Relaxed structures from a DFT study of Mo at the coincidence interface of Rh(111) with β-Si3N4(0001)

They can include metastable forms and reference structures, such as a clean host or a free molecule. Learned potentials proposed many of the starting structures, and made any amorphous part.

A slab (MoN96Rh125Si72), relaxed in r2SCAN with the first 67 atoms held:
294
Lattice="13.4368 0 0 -6.7184 11.6366 0 0 0 34" pbc="T T F"
N 11.208 1.063 15.329
N 2.041 1.396 15.323
N 6.912 1.42 15.329
N 4.489 4.951 15.323
N 0.187 5.293 15.323
N 8.804 5.268 15.328
N -2.246 8.872 15.328
N 6.876 9.137 15.328
N 2.033 9.157 15.329
Si 5.164 1.599 15.392
Si -1.199 2.487 15.392
Si 9.484 3.669 15.429
Si -1.53 5.523 15.445
Si 5.546 6.323 15.445
Si 2.751 7.554 15.392
Si 5.152 9.348 15.429
Si -1.201 10.26 15.429
Si -4.018 11.432 15.445
N -2.229 3.907 15.501
N 4.496 7.736 15.501
N -2.269 11.634 15.501
N 2.239 3.88 16.629
N 8.957 0.001 16.717
Si 1.521 2.249 16.732
N -0.155 2.424 16.71
N 4.697 2.535 16.71
Si 4.01 4.074 16.732
Si 1.185 5.317 16.732
N 2.175 6.682 16.71
N -4.48 7.759 16.713
Si 10.708 0.245 16.761
Si 7.87 1.396 16.761
N 9.006 2.753 16.848
Si 8.342 6.039 16.802
N 6.59 6.101 16.846
N -1.86 6.539 16.846
Si -2.683 8.087 16.802
Si 7.775 9.151 16.802
Si 1.574 9.999 16.761
N 4.597 10.22 16.848
N -0.169 10.304 16.848
N -4.733 10.638 16.846
Rh 6.217 4.757 18.527
Rh -0.51 6.887 18.527
Rh -5.709 11.633 18.527
Rh 10.272 2.327 18.563
Rh 8.904 4.658 18.646
Rh -1.767 9.263 18.646
Rh 3.595 9.336 18.563
Rh 6.298 9.356 18.646
Rh -0.433 11.614 18.563
Rh -0.466 2.344 18.696
Rh 4.921 2.306 18.696
Rh 2.261 6.99 18.696
Rh 3.647 0.03 18.823
Rh 8.957 0.001 18.842
Rh 11.728 0.05 18.779
Rh 7.529 2.376 18.779
Rh -1.799 4.586 18.823
Rh -3.114 6.835 18.813
Rh 4.869 7.025 18.823
Rh 7.474 7.038 18.813
Rh 0.896 9.214 18.779
Rh -4.362 9.404 18.813
Rh 2.267 2.317 18.878
Rh 0.871 4.637 18.878
Rh 3.578 4.686 18.878
N 4.498 0.021 6.516
N 11.174 3.894 6.476
N 4.477 7.688 6.461
Si 9.377 3.634 6.613
Mo 6.966 4.321 6.578
Si 5.568 6.235 6.574
N 11.173 1.066 6.683
N 2.045 1.443 6.678
N 0.193 5.322 6.71
N -2.249 8.807 6.705
N 6.912 9.124 6.722
N 2.024 9.151 6.707
N 6.828 1.875 6.774
N 4.833 4.678 6.809
Si 2.784 0.05 6.945
Si 11.989 2.427 6.918
N 8.649 5.2 6.912
Si 2.813 7.774 6.942
Si 5.322 9.143 6.939
Si 5.259 1.506 7.007
Si -1.391 5.299 6.965
Si -1.434 10.157 6.961
N 8.904 0.025 8.02
Si 10.672 0.196 8.03
Si 1.521 2.287 8.045
Si 7.913 1.483 8.09
N -0.241 2.506 8.133
N 2.237 3.897 8.053
Si 3.974 4.038 8.129
Si 1.191 5.306 8.058
N 6.521 6.266 8.144
N 2.322 6.678 8.15
N -4.458 7.798 8.109
Si -2.714 7.951 8.08
Si 7.913 9.191 8.067
Si 1.53 10.033 8.05
N 4.639 10.17 8.137
N 9.02 2.826 8.183
Si 8.29 6.231 8.217
N -2.087 6.296 8.169
N -0.239 10.307 8.158
N -4.442 10.603 8.154
N 4.531 2.365 8.259
N 4.501 7.752 9.538
N 11.217 0.985 9.559
N 1.947 1.418 9.571
N 6.934 1.466 9.589
Si -1.21 2.427 9.608
Si 9.459 3.705 9.605
N -2.22 3.874 9.564
N 4.486 4.873 9.602
N 8.748 5.319 9.64
N 0.24 5.36 9.58
Si -1.512 5.49 9.639
Si 5.513 6.287 9.596
Si 2.733 7.58 9.613
N -2.192 8.749 9.592
N 1.969 9.174 9.57
N 6.962 9.227 9.582
Si 5.209 9.374 9.617
Si -1.209 10.197 9.646
Si -4.023 11.47 9.639
N -2.255 11.617 9.592
Si 5.182 1.589 9.681
N 8.955 0.003 11.008
Si 10.702 0.185 11.011
Si 7.927 1.429 11.025
Si 1.516 2.271 11.021
N -0.234 2.442 11.038
N 2.228 3.878 11.025
Si 3.972 4.066 11.047
Si 1.201 5.306 11.021
N 6.492 6.318 11.049
N 2.244 6.73 11.04
N -4.48 7.763 11.044
Si -2.731 7.943 11.038
Si 7.919 9.178 11.035
Si 1.531 10.033 11.019
N 4.704 10.212 11.049
N 4.692 2.456 11.082
N 8.956 2.859 11.052
Si 8.249 6.154 11.068
N -2.01 6.339 11.067
N -0.223 10.213 11.063
N -4.493 10.609 11.063
N 11.211 1.02 12.461
N 1.992 1.408 12.466
N 6.945 1.445 12.473
Si 5.191 1.605 12.515
Si -1.208 2.459 12.488
Si 9.45 3.691 12.509
N -2.24 3.884 12.511
N 4.496 4.907 12.478
N 0.222 5.33 12.469
N 8.72 5.291 12.498
Si -1.53 5.493 12.521
Si 5.521 6.338 12.511
Si 2.733 7.572 12.491
N 4.482 7.758 12.503
N -2.223 8.788 12.479
N 1.999 9.173 12.466
N 6.936 9.198 12.476
Si 5.186 9.365 12.506
Si -1.203 10.219 12.516
Si -3.994 11.447 12.521
N -2.242 11.634 12.519
N 8.958 0 13.931
Si 10.707 0.185 13.909
Si 7.927 1.424 13.914
Si 1.521 2.268 13.908
N -0.229 2.451 13.917
N 4.706 2.46 13.931
N 2.237 3.879 13.919
Si 3.989 4.068 13.916
Si 1.201 5.306 13.909
Si 8.255 6.148 13.935
N 2.236 6.73 13.919
N -4.481 7.76 13.944
Si -2.734 7.96 13.927
Si 7.907 9.171 13.925
Si 1.526 10.031 13.911
N 4.698 10.212 13.95
N 8.964 2.842 13.953
N 6.506 6.322 13.958
N -2.008 6.359 13.962
N -0.223 10.22 13.954
N -4.504 10.6 13.96
Rh 11.618 1.544 20.849
Rh 2.249 8.556 20.849
Rh 0.89 1.524 20.923
Rh 6.286 1.526 20.85
Rh 4.948 3.885 20.922
Rh 0.877 6.218 20.921
Rh 8.921 6.186 20.914
Rh -3.104 8.508 20.913
Rh 4.916 8.554 20.949
Rh 7.617 8.569 20.913
Rh 3.631 1.54 20.979
Rh 8.952 1.556 20.959
Rh -0.479 3.837 20.98
Rh 2.238 3.872 21.032
Rh 7.598 3.89 20.963
Rh 10.287 3.852 20.952
Rh -1.786 6.184 20.963
Rh 3.565 6.249 20.98
Rh 6.25 6.205 20.964
Rh -0.453 8.508 20.964
Rh 0.889 10.849 20.958
Rh -4.467 10.873 20.964
Rh -1.767 10.855 20.953
Rh 3.593 10.857 20.961
Rh 6.292 10.863 20.966
Rh -0.441 0.772 23.133
Rh 2.244 0.773 23.149
Rh 4.942 0.772 23.141
Rh 7.616 0.775 23.129
Rh 10.303 0.767 23.128
Rh 6.266 3.104 23.134
Rh 8.947 3.105 23.144
Rh 11.637 3.083 23.143
Rh -0.449 5.42 23.149
Rh 4.921 5.428 23.149
Rh 10.289 5.416 23.131
Rh 0.89 7.746 23.134
Rh 3.574 7.767 23.14
Rh 6.268 7.768 23.129
Rh 8.957 7.752 23.093
Rh -3.122 10.074 23.132
Rh -0.45 10.068 23.144
Rh 2.234 10.079 23.13
Rh 4.938 10.086 23.145
Rh 0.886 3.099 23.166
Rh 3.585 3.09 23.167
Rh 2.244 5.433 23.165
Rh 7.595 5.434 23.152
Rh -1.791 7.733 23.152
Rh -5.806 10.091 23.155
Rh -0.458 2.318 25.312
Rh 2.241 2.321 25.339
Rh 4.934 2.316 25.312
Rh 7.611 2.317 25.324
Rh 10.294 2.318 25.305
Rh -1.798 4.644 25.324
Rh 0.894 4.646 25.338
Rh 3.58 4.65 25.337
Rh 6.268 4.643 25.323
Rh 8.953 4.648 25.319
Rh -3.144 6.972 25.299
Rh -0.443 6.977 25.324
Rh 2.241 6.987 25.311
Rh 4.925 6.983 25.324
Rh 7.614 6.986 25.298
Rh -4.472 9.298 25.3
Rh -1.789 9.3 25.321
Rh 0.9 9.304 25.324
Rh 3.584 9.31 25.304
Rh 6.272 9.305 25.32
Rh -5.828 11.635 25.324
Rh -3.129 11.627 25.325
Rh -0.444 11.628 25.304
Rh 2.239 11.63 25.312
Rh 4.924 11.635 25.324
Rh 0.895 1.548 27.476
Rh 3.587 1.544 27.479
Rh 6.271 1.544 27.472
Rh 8.955 1.545 27.471
Rh 11.64 1.551 27.472
Rh -0.455 3.874 27.481
Rh 2.239 3.876 27.493
Rh 4.926 3.875 27.475
Rh 7.612 3.878 27.478
Rh 10.298 3.877 27.476
Rh -1.791 6.205 27.461
Rh 0.896 6.205 27.474
Rh 3.584 6.209 27.479
Rh 6.272 6.202 27.461
Rh 8.956 6.206 27.46
Rh -3.139 8.528 27.462
Rh -0.449 8.528 27.479
Rh 2.243 8.533 27.471
Rh 4.927 8.532 27.476
Rh 7.617 8.529 27.463
Rh -4.483 10.858 27.462
Rh -1.791 10.856 27.476
Rh 0.899 10.858 27.471
Rh 3.581 10.862 27.472
Rh 6.271 10.859 27.478

A slab (MoN96Rh124Si72), relaxed in r2SCAN with the first 67 atoms held:
293
Lattice="13.4368 0 0 -6.7184 11.6366 0 0 0 34" pbc="T T F"
N 11.208 1.063 15.329
N 2.041 1.396 15.323
N 6.912 1.42 15.329
N 4.489 4.951 15.323
N 0.187 5.293 15.323
N 8.804 5.268 15.328
N -2.246 8.872 15.328
N 6.876 9.137 15.328
N 2.033 9.157 15.329
Si 5.164 1.599 15.392
Si -1.199 2.487 15.392
Si 9.484 3.669 15.429
Si -1.53 5.523 15.445
Si 5.546 6.323 15.445
Si 2.751 7.554 15.392
Si 5.152 9.348 15.429
Si -1.201 10.26 15.429
Si -4.018 11.432 15.445
N -2.229 3.907 15.501
N 4.496 7.736 15.501
N -2.269 11.634 15.501
N 2.239 3.88 16.629
N 8.957 0.001 16.717
Si 1.521 2.249 16.732
N -0.155 2.424 16.71
N 4.697 2.535 16.71
Si 4.01 4.074 16.732
Si 1.185 5.317 16.732
N 2.175 6.682 16.71
N -4.48 7.759 16.713
Si 10.708 0.245 16.761
Si 7.87 1.396 16.761
N 9.006 2.753 16.848
Si 8.342 6.039 16.802
N 6.59 6.101 16.846
N -1.86 6.539 16.846
Si -2.683 8.087 16.802
Si 7.775 9.151 16.802
Si 1.574 9.999 16.761
N 4.597 10.22 16.848
N -0.169 10.304 16.848
N -4.733 10.638 16.846
Rh 6.217 4.757 18.527
Rh -0.51 6.887 18.527
Rh -5.709 11.633 18.527
Rh 10.272 2.327 18.563
Rh 8.904 4.658 18.646
Rh -1.767 9.263 18.646
Rh 3.595 9.336 18.563
Rh 6.298 9.356 18.646
Rh -0.433 11.614 18.563
Rh -0.466 2.344 18.696
Rh 4.921 2.306 18.696
Rh 2.261 6.99 18.696
Rh 3.647 0.03 18.823
Rh 8.957 0.001 18.842
Rh 11.728 0.05 18.779
Rh 7.529 2.376 18.779
Rh -1.799 4.586 18.823
Rh -3.114 6.835 18.813
Rh 4.869 7.025 18.823
Rh 7.474 7.038 18.813
Rh 0.896 9.214 18.779
Rh -4.362 9.404 18.813
Rh 2.267 2.317 18.878
Rh 0.871 4.637 18.878
Rh 3.578 4.686 18.878
N 4.478 -0.001 6.502
N 11.195 3.881 6.502
N 4.48 7.76 6.502
N 11.188 1.04 6.701
N 2.023 1.425 6.703
N 6.942 1.414 6.701
N 4.473 4.921 6.703
N 0.22 5.294 6.703
N 8.741 5.308 6.707
N -2.248 8.797 6.708
N 2.022 9.187 6.701
N 6.943 9.172 6.708
Si 5.36 1.446 6.943
Si 12.006 2.394 6.943
Si 2.786 7.801 6.943
Si 2.787 0.041 6.952
Si 9.504 3.922 6.951
Si -1.36 5.326 6.951
Si 5.29 6.275 6.952
Si 5.361 9.204 6.95
Si -1.43 10.151 6.951
N 8.957 0.001 8.094
Si 10.698 0.184 8.064
Si 7.928 1.417 8.064
Si 1.528 2.28 8.065
N 2.239 3.88 8.095
Si 3.98 4.064 8.064
Si 1.209 5.296 8.064
Si 8.245 6.16 8.071
N -4.48 7.759 8.102
Si -2.739 7.942 8.071
Si 7.928 9.175 8.071
Si 1.527 10.039 8.064
N 4.666 2.42 8.159
N -0.239 2.508 8.159
N 9.007 2.833 8.166
N -2.053 6.3 8.169
N 6.48 6.388 8.169
N 2.289 6.712 8.159
N 4.667 10.179 8.166
N -0.239 10.265 8.166
N -4.429 10.59 8.169
N 4.478 0.001 9.572
N 11.225 0.995 9.583
N 1.966 1.418 9.584
N 6.963 1.469 9.583
Si 5.214 1.614 9.627
Si -1.211 2.437 9.627
Si 9.432 3.711 9.637
N -2.241 3.88 9.572
N 4.508 4.875 9.584
N 0.243 5.347 9.584
N 8.684 5.298 9.59
Si -1.506 5.494 9.639
Si 5.509 6.316 9.639
Si 2.714 7.59 9.627
N 4.479 7.759 9.572
N -2.211 8.753 9.59
N 1.965 9.177 9.583
N 6.962 9.226 9.59
Si 5.214 9.372 9.637
Si -1.211 10.194 9.637
Si -4.005 11.467 9.64
N 8.957 0.001 11.034
Si 10.702 0.186 11.025
Si 7.925 1.42 11.025
Si 1.527 2.274 11.025
N 2.239 3.88 11.037
Si 3.985 4.067 11.025
Si 1.204 5.299 11.025
Si 8.246 6.154 11.033
N -4.479 7.759 11.044
Si -2.734 7.946 11.033
Si 7.923 9.177 11.033
Si 1.526 10.034 11.025
N -0.227 2.454 11.051
N 4.707 2.458 11.051
N 8.956 2.85 11.064
N -2.012 6.339 11.067
N 6.493 6.332 11.067
N 2.236 6.729 11.051
N -0.227 10.212 11.064
N 4.707 10.215 11.064
N -4.483 10.606 11.067
N 4.475 -0.001 12.518
N 11.214 1.024 12.472
N 1.995 1.408 12.473
N 6.943 1.444 12.472
Si 5.189 1.607 12.495
Si -1.205 2.461 12.495
Si 9.451 3.693 12.513
N -2.24 3.884 12.517
N 4.501 4.905 12.473
N 0.22 5.327 12.473
N 8.72 5.291 12.48
Si -1.53 5.494 12.521
Si 5.521 6.337 12.521
Si 2.732 7.572 12.495
N 4.481 7.757 12.517
N -2.223 8.787 12.48
N 1.997 9.172 12.472
N 6.939 9.199 12.48
Si 5.189 9.364 12.513
Si -1.205 10.22 12.513
Si -3.993 11.446 12.521
N 8.957 0.001 13.941
Si 10.706 0.185 13.911
Si 7.924 1.424 13.911
Si 1.523 2.269 13.908
N -0.227 2.453 13.924
N 4.707 2.458 13.925
N 2.239 3.88 13.927
Si 3.992 4.066 13.908
Si 1.202 5.305 13.908
Si 8.258 6.146 13.924
N 2.235 6.729 13.924
N -4.48 7.759 13.948
Si -2.733 7.96 13.924
Si 7.91 9.171 13.924
Si 1.524 10.032 13.911
N 8.962 2.843 13.956
N 6.509 6.32 13.964
N -2.009 6.358 13.964
N -0.225 10.221 13.956
N 4.698 10.213 13.956
N -4.502 10.599 13.964
Rh 11.619 1.546 20.85
Rh 0.89 1.526 20.926
Rh 6.286 1.526 20.852
Rh 4.946 3.885 20.921
Rh 0.873 6.213 20.905
Rh 8.92 6.186 20.914
Rh -3.104 8.51 20.914
Rh 2.247 8.559 20.855
Rh 4.913 8.555 20.949
Rh 7.616 8.57 20.911
Rh -1.772 10.859 20.939
Rh 3.605 10.862 20.945
Rh 3.63 1.541 20.982
Rh 8.951 1.553 20.96
Rh -0.479 3.84 20.981
Rh 2.236 3.876 21.033
Rh 7.597 3.891 20.964
Rh 10.286 3.852 20.95
Rh -1.787 6.186 20.964
Rh 6.249 6.205 20.963
Rh 3.562 6.251 20.98
Rh -0.452 8.51 20.97
Rh 0.887 10.847 20.962
Rh -4.468 10.874 20.965
Rh 6.291 10.864 20.967
Rh -0.445 0.77 23.134
Rh 4.941 0.769 23.144
Rh 7.614 0.772 23.129
Rh 10.299 0.764 23.131
Rh 6.264 3.102 23.135
Rh 8.946 3.102 23.145
Rh 11.636 3.082 23.14
Rh 4.918 5.428 23.15
Rh 10.289 5.416 23.132
Rh 0.887 7.757 23.145
Rh 3.569 7.768 23.139
Rh 6.266 7.769 23.129
Rh 8.957 7.754 23.093
Rh -3.12 10.074 23.136
Rh 2.223 10.075 23.135
Rh 2.245 0.772 23.151
Rh 0.885 3.103 23.168
Rh 3.582 3.09 23.165
Rh -0.451 5.423 23.153
Rh 2.242 5.437 23.17
Rh 7.593 5.434 23.152
Rh -1.793 7.735 23.152
Rh -5.809 10.092 23.151
Rh -0.44 10.059 23.156
Rh 4.932 10.085 23.15
Rh 0.889 0 25.323
Rh -0.458 2.317 25.31
Rh 2.237 2.319 25.337
Rh 4.922 2.327 25.311
Rh 7.609 2.312 25.321
Rh 10.302 2.33 25.303
Rh -1.808 4.63 25.32
Rh 0.892 4.648 25.341
Rh 3.586 4.636 25.335
Rh 6.267 4.643 25.324
Rh 8.951 4.648 25.319
Rh -3.142 6.976 25.297
Rh -0.434 6.994 25.323
Rh 2.229 7.003 25.312
Rh 4.92 6.987 25.32
Rh 7.612 6.985 25.298
Rh -4.491 9.3 25.297
Rh -1.775 9.3 25.321
Rh 3.562 9.309 25.305
Rh 6.288 9.307 25.317
Rh -3.127 11.624 25.328
Rh -0.437 11.61 25.306
Rh 2.227 11.61 25.311
Rh 4.918 11.632 25.327
Mo 0.9 9.305 25.415
Rh 0.892 1.549 27.475
Rh 3.588 1.542 27.477
Rh 11.636 1.549 27.468
Rh 6.266 1.554 27.466
Rh 8.957 1.556 27.463
Rh -0.457 3.878 27.477
Rh 2.237 3.88 27.489
Rh 4.926 3.876 27.477
Rh 7.61 3.873 27.475
Rh 10.297 3.878 27.477
Rh -1.803 6.198 27.454
Rh 0.894 6.207 27.484
Rh 3.591 6.201 27.474
Rh 6.268 6.203 27.457
Rh 8.956 6.207 27.458
Rh -3.152 8.525 27.456
Rh -0.441 8.535 27.493
Rh 2.233 8.537 27.49
Rh 4.937 8.53 27.469
Rh 7.615 8.528 27.465
Rh 0.897 10.847 27.489
Rh -4.482 10.858 27.459
Rh -1.795 10.856 27.489
Rh 3.58 10.861 27.485
Rh 6.267 10.858 27.475

A slab (MoN96Rh125Si72), relaxed in r2SCAN with the first 67 atoms held:
294
Lattice="13.4368 0 0 -6.7184 11.6366 0 0 0 34" pbc="T T F"
N 11.208 1.063 15.329
N 2.041 1.396 15.323
N 6.912 1.42 15.329
N 4.489 4.951 15.323
N 0.187 5.293 15.323
N 8.804 5.268 15.328
N -2.246 8.872 15.328
N 6.876 9.137 15.328
N 2.033 9.157 15.329
Si 5.164 1.599 15.392
Si -1.199 2.487 15.392
Si 9.484 3.669 15.429
Si -1.53 5.523 15.445
Si 5.546 6.323 15.445
Si 2.751 7.554 15.392
Si 5.152 9.348 15.429
Si -1.201 10.26 15.429
Si -4.018 11.432 15.445
N -2.229 3.907 15.501
N 4.496 7.736 15.501
N -2.269 11.634 15.501
N 2.239 3.88 16.629
N 8.957 0.001 16.717
Si 1.521 2.249 16.732
N -0.155 2.424 16.71
N 4.697 2.535 16.71
Si 4.01 4.074 16.732
Si 1.185 5.317 16.732
N 2.175 6.682 16.71
N -4.48 7.759 16.713
Si 10.708 0.245 16.761
Si 7.87 1.396 16.761
N 9.006 2.753 16.848
Si 8.342 6.039 16.802
N 6.59 6.101 16.846
N -1.86 6.539 16.846
Si -2.683 8.087 16.802
Si 7.775 9.151 16.802
Si 1.574 9.999 16.761
N 4.597 10.22 16.848
N -0.169 10.304 16.848
N -4.733 10.638 16.846
Rh 6.217 4.757 18.527
Rh -0.51 6.887 18.527
Rh -5.709 11.633 18.527
Rh 10.272 2.327 18.563
Rh 8.904 4.658 18.646
Rh -1.767 9.263 18.646
Rh 3.595 9.336 18.563
Rh 6.298 9.356 18.646
Rh -0.433 11.614 18.563
Rh -0.466 2.344 18.696
Rh 4.921 2.306 18.696
Rh 2.261 6.99 18.696
Rh 3.647 0.03 18.823
Rh 8.957 0.001 18.842
Rh 11.728 0.05 18.779
Rh 7.529 2.376 18.779
Rh -1.799 4.586 18.823
Rh -3.114 6.835 18.813
Rh 4.869 7.025 18.823
Rh 7.474 7.038 18.813
Rh 0.896 9.214 18.779
Rh -4.362 9.404 18.813
Rh 2.267 2.317 18.878
Rh 0.871 4.637 18.878
Rh 3.578 4.686 18.878
Mo 6.958 4.198 6.106
N 4.503 0.001 6.513
N 11.153 3.892 6.493
N 4.524 7.656 6.502
Si 9.343 3.642 6.649
N 11.189 1.056 6.685
N 2.06 1.431 6.681
N 6.859 1.807 6.736
N 0.197 5.3 6.718
Si 5.653 6.209 6.704
N -2.244 8.785 6.697
N 2.059 9.132 6.715
N 6.935 9.177 6.703
N 4.918 4.647 6.793
Si 2.79 0.033 6.949
Si 11.984 2.428 6.924
N 8.503 5.148 6.862
Si 5.349 9.133 6.944
Si 5.287 1.473 7.004
Si -1.388 5.285 6.968
Si 2.859 7.759 6.96
Si -1.43 10.135 6.953
N 8.918 0.011 8.023
Si 10.687 0.185 8.028
Si 1.537 2.287 8.041
N 2.272 3.893 8.04
Si 1.541 10.021 8.045
Si 7.929 1.468 8.082
N -0.231 2.509 8.133
Si 4.021 4.031 8.113
Si 1.208 5.296 8.058
N -4.464 7.771 8.085
Si -2.725 7.934 8.071
Si 7.915 9.18 8.062
N 4.649 10.161 8.138
N -0.234 10.293 8.149
N 4.571 2.355 8.248
N 9.034 2.807 8.194
Si 8.222 6.214 8.19
N -2.088 6.282 8.167
N 6.5 6.459 8.245
N 2.331 6.672 8.162
N -4.426 10.588 8.162
N 11.227 0.98 9.56
N 1.959 1.417 9.57
N 6.943 1.458 9.584
Si -1.203 2.424 9.608
Si 9.458 3.702 9.602
N -2.218 3.871 9.572
N 4.513 4.883 9.592
N 8.716 5.302 9.617
N 0.247 5.35 9.579
Si -1.507 5.483 9.637
Si 5.503 6.345 9.632
Si 2.717 7.586 9.627
N 4.466 7.778 9.591
N -2.195 8.741 9.583
N 1.954 9.173 9.574
N 6.961 9.243 9.585
Si 5.205 9.382 9.625
Si -1.206 10.186 9.639
Si -4.015 11.464 9.639
N -2.247 11.611 9.594
Si 5.194 1.581 9.678
N 8.957 0.003 11.014
Si 10.704 0.188 11.012
Si 7.931 1.428 11.022
Si 1.524 2.271 11.018
N -0.227 2.442 11.041
N 2.238 3.878 11.024
Si 3.984 4.071 11.034
Si 1.203 5.301 11.022
N 8.955 7.76 11.037
Si -2.733 7.939 11.031
Si 7.917 9.179 11.03
Si 1.528 10.035 11.018
N 4.7 2.456 11.076
N 8.959 2.857 11.055
Si 8.24 6.151 11.054
N -2.008 6.336 11.065
N 6.488 6.335 11.079
N 2.234 6.729 11.051
N -0.225 10.211 11.062
N 4.706 10.22 11.059
N -4.487 10.607 11.067
N 11.211 1.025 12.464
N 1.996 1.409 12.468
N 6.946 1.445 12.471
Si 5.192 1.606 12.512
Si -1.206 2.46 12.487
Si 9.451 3.691 12.506
N -2.239 3.883 12.516
N 4.497 4.907 12.478
N 0.221 5.324 12.47
N 8.72 5.29 12.491
Si -1.53 5.491 12.52
Si 5.52 6.34 12.524
Si 2.732 7.573 12.495
N 4.479 7.759 12.523
N -2.224 8.786 12.476
N 1.997 9.175 12.468
N 6.937 9.2 12.478
Si 5.186 9.366 12.509
Si -1.205 10.218 12.513
Si -3.993 11.446 12.521
N -2.241 11.635 12.523
N 8.958 0.001 13.936
Si 10.707 0.186 13.907
Si 7.927 1.425 13.911
Si 1.521 2.268 13.906
N -0.228 2.451 13.92
N 4.707 2.46 13.932
N 2.238 3.879 13.924
Si 3.989 4.067 13.911
Si 1.201 5.305 13.907
Si 8.256 6.147 13.929
N 2.233 6.73 13.924
N -4.48 7.76 13.946
Si -2.734 7.959 13.923
Si 7.908 9.172 13.922
Si 1.525 10.032 13.909
N 8.964 2.843 13.955
N 6.508 6.321 13.968
N -2.007 6.358 13.963
N -0.224 10.219 13.955
N 4.699 10.214 13.955
N -4.503 10.6 13.963
Rh 11.618 1.544 20.849
Rh 2.249 8.556 20.85
Rh 0.89 1.524 20.922
Rh 6.286 1.527 20.851
Rh 4.947 3.885 20.922
Rh 0.877 6.217 20.921
Rh 8.921 6.185 20.914
Rh -3.104 8.508 20.913
Rh 4.916 8.554 20.949
Rh 7.617 8.569 20.913
Rh 3.631 1.54 20.979
Rh 8.952 1.556 20.958
Rh -0.479 3.837 20.979
Rh 2.238 3.872 21.032
Rh 7.598 3.891 20.963
Rh 10.287 3.852 20.952
Rh -1.786 6.184 20.962
Rh 3.565 6.249 20.979
Rh 6.25 6.205 20.963
Rh -0.454 8.508 20.964
Rh 0.889 10.849 20.958
Rh -4.467 10.873 20.963
Rh -1.767 10.855 20.953
Rh 3.593 10.857 20.961
Rh 6.292 10.863 20.966
Rh -0.441 0.771 23.133
Rh 2.244 0.773 23.149
Rh 4.942 0.772 23.14
Rh 7.616 0.775 23.129
Rh 10.303 0.767 23.128
Rh 6.266 3.104 23.134
Rh 8.947 3.104 23.144
Rh 11.637 3.083 23.143
Rh -0.449 5.42 23.149
Rh 4.921 5.428 23.148
Rh 10.289 5.416 23.131
Rh 0.89 7.746 23.134
Rh 3.574 7.767 23.14
Rh 6.268 7.768 23.129
Rh 8.957 7.752 23.093
Rh -3.122 10.074 23.131
Rh -0.45 10.068 23.144
Rh 2.234 10.079 23.129
Rh 4.938 10.086 23.145
Rh 0.886 3.099 23.166
Rh 3.585 3.09 23.167
Rh 2.244 5.433 23.165
Rh 7.595 5.434 23.152
Rh -1.791 7.733 23.152
Rh -5.806 10.091 23.155
Rh -0.458 2.318 25.312
Rh 2.241 2.321 25.339
Rh 4.934 2.316 25.312
Rh 7.611 2.316 25.324
Rh 10.294 2.318 25.305
Rh -1.798 4.643 25.324
Rh 0.894 4.646 25.338
Rh 3.58 4.65 25.337
Rh 6.268 4.643 25.323
Rh 8.954 4.648 25.319
Rh -3.144 6.972 25.298
Rh -0.443 6.977 25.323
Rh 2.241 6.987 25.311
Rh 4.925 6.983 25.323
Rh 7.614 6.986 25.297
Rh -4.472 9.298 25.3
Rh -1.789 9.3 25.32
Rh 0.9 9.304 25.324
Rh 3.584 9.31 25.304
Rh 6.272 9.305 25.32
Rh -5.828 11.635 25.324
Rh -3.129 11.627 25.324
Rh -0.444 11.628 25.304
Rh 2.239 11.63 25.312
Rh 4.924 11.635 25.324
Rh 0.895 1.548 27.476
Rh 3.587 1.544 27.479
Rh 6.271 1.544 27.472
Rh 8.955 1.545 27.47
Rh 11.64 1.551 27.471
Rh -0.455 3.874 27.481
Rh 2.239 3.876 27.492
Rh 4.927 3.875 27.475
Rh 7.612 3.878 27.478
Rh 10.298 3.877 27.475
Rh -1.791 6.205 27.46
Rh 0.896 6.205 27.474
Rh 3.584 6.209 27.479
Rh 6.272 6.202 27.46
Rh 8.956 6.206 27.46
Rh -3.138 8.528 27.462
Rh -0.449 8.528 27.479
Rh 2.243 8.533 27.471
Rh 4.927 8.532 27.475
Rh 7.617 8.529 27.463
Rh -4.483 10.858 27.462
Rh -1.791 10.856 27.476
Rh 0.899 10.858 27.471
Rh 3.581 10.862 27.472
Rh 6.271 10.859 27.478
